Relaxed structures: Fm-3m YP(100) on P4/nmm Bi2OS2(001)

1 cell of YP(100) on 1 of Bi2OS2(001), with [01-1] along [100]; the film is strained by −1.5% and −1.5% in the plane and +0.5% along its normal. The learned potential PET-MAD placed the film on the substrate, for up to three pairs of terminations. DFT then relaxed up to 6 Å on each side of the interface, with the rest of the substrate held and the rest of the film rigid, and the same atoms of each slab alone.

The interface (8 Bi, 4 O, 5 P, 8 S and 5 Y atoms), relaxed in r2SCAN+rVV10:
30
Lattice="3.9508 0 0 0 3.9508 0 0 0 53.76" pbc="T T F"
S 0.004 1.98 7.317
Bi 1.967 0.002 7.66
S 1.976 0.002 10.146
Bi 0 1.975 11.48
O 0 0 12.735
O 1.975 1.975 12.735
Bi 1.975 0 13.99
S 0 1.975 15.341
Bi 0 1.975 17.845
S 1.975 0 18.206
S 0 1.975 21.184
Bi 1.975 0 21.545
S 1.975 0 24.049
Bi 0 1.975 25.4
O 0 0 26.655
O 1.975 1.975 26.655
Bi 1.975 0 27.91
S 3.95 1.974 29.276
Bi 3.947 1.972 31.811
S 1.97 3.947 32.156
P 3.944 1.97 34.977
Y 1.969 3.946 35.032
Y 3.944 1.97 37.86
P 1.969 3.945 37.863
P 3.944 1.97 40.712
Y 1.969 3.945 40.712
P 1.965 3.947 43.538
Y 3.943 1.971 43.562
Y 1.968 3.949 46.301
P 3.944 1.973 46.422

The strained slab of Fm-3m YP(100) alone (5 P and 5 Y atoms), relaxed in r2SCAN+rVV10:
10
Lattice="3.9508 0 0 0 3.9508 0 0 0 25.6" pbc="T T F"
P 3.938 1.97 7.09
Y 1.962 3.946 7.21
Y 3.937 1.968 9.95
P 1.96 3.944 9.973
P 3.941 1.967 12.801
Y 1.965 3.942 12.801
P 1.962 3.944 15.626
Y 3.939 1.968 15.651
Y 1.964 3.946 18.39
P 3.94 1.97 18.511
